Relaxed point defects in ScZr3O (Pm-3m)

Each is one defect in a periodic cell, named by the atoms that it adds and removes. Nearby atoms may have rearranged, and its site needn't be the most stable one. Unless it was free, the lattice is the bulk crystal's, which may come from another functional.

One interstitial Be atom (BeO16Sc16Zr48), relaxed in r2SCAN with the lattice free:
81
Lattice="9.1266 0 9.1017 0 9.1266 9.1017 -18.2532 -18.2532 -18.2033" pbc="T T T"
Zr -15.953 -15.955 -13.639
Zr -13.689 -15.965 -11.381
Zr -15.963 -13.691 -11.381
Zr -11.415 -13.691 -11.381
Zr -13.689 -11.417 -11.381
O -11.41 -11.412 -11.376
Zr -11.424 -15.955 -9.124
Sc -13.689 -13.691 -9.107
Zr -15.953 -11.426 -9.124
Zr -11.404 -11.407 -9.11
Zr -9.125 -15.844 -6.83
Zr -11.414 -13.67 -6.83
Zr -13.668 -11.416 -6.83
O -11.398 -11.401 -6.83
Zr -9.125 -11.402 -6.83
O -6.852 -11.401 -6.83
Zr -15.841 -9.127 -6.83
Zr -11.4 -9.127 -6.83
Zr -6.85 -9.127 -6.83
O -11.398 -6.854 -6.83
Zr -9.125 -6.853 -6.83
O -6.852 -6.854 -6.83
Zr -11.404 -11.407 -4.551
Zr -6.846 -11.407 -4.551
Zr -11.404 -6.848 -4.551
Zr -6.846 -6.848 -4.551
Sc -9.125 -13.671 -4.541
Sc -13.669 -9.127 -4.541
Sc -9.125 -9.127 -4.545
Sc -4.582 -9.127 -4.541
Sc -9.125 -4.584 -4.541
O -6.84 -11.412 -2.285
Zr -6.832 -9.127 -2.278
Zr -2.292 -9.127 -2.281
O -11.41 -6.842 -2.285
Zr -9.125 -6.834 -2.278
O -6.84 -6.842 -2.285
Zr -4.562 -6.838 -2.28
O -2.284 -6.842 -2.275
Zr -6.836 -4.564 -2.28
Zr -2.288 -4.564 -2.28
Zr -9.125 -2.294 -2.281
O -6.84 -2.286 -2.275
Zr -4.562 -2.29 -2.28
Sc -9.125 -9.127 -0.125
Sc -4.542 -9.127 -0.019
Zr -6.827 -6.829 -0.022
Zr -2.278 -6.848 -0.008
Sc -4.562 -4.564 -0.005
Sc -9.125 -4.544 -0.019
Zr -6.846 -2.28 -0.008
Zr -2.297 -2.299 -0.022
O -6.823 -6.825 2.271
Zr -4.541 -6.839 2.271
Zr -2.287 -4.585 2.271
Zr -6.837 -4.543 2.271
Zr 0.001 -2.411 2.271
Zr -4.583 -2.289 2.271
O -2.301 -2.303 2.271
Zr -2.409 -0.001 2.271
Be 0.001 -0.001 2.271
Sc -4.562 -4.564 4.547
Zr -2.297 -2.299 4.564
Zr 2.3 -2.299 4.564
Zr -2.297 2.298 4.564
Sc 0.001 -0.001 4.667
Zr 2.294 -0.001 6.821
Zr 6.835 -0.001 6.823
Zr 0.001 2.292 6.821
O 2.286 2.284 6.827
Zr 0.001 6.833 6.823
Sc 0.001 -0.001 9.087
Sc 4.545 -0.001 9.083
Zr 2.281 2.278 9.093
Sc 0.001 4.543 9.083
Zr 4.544 2.288 11.373
O 6.826 2.302 11.373
Zr 2.29 4.542 11.373
O 2.304 6.823 11.373
Sc 4.565 4.562 13.649
O 6.843 6.841 15.919
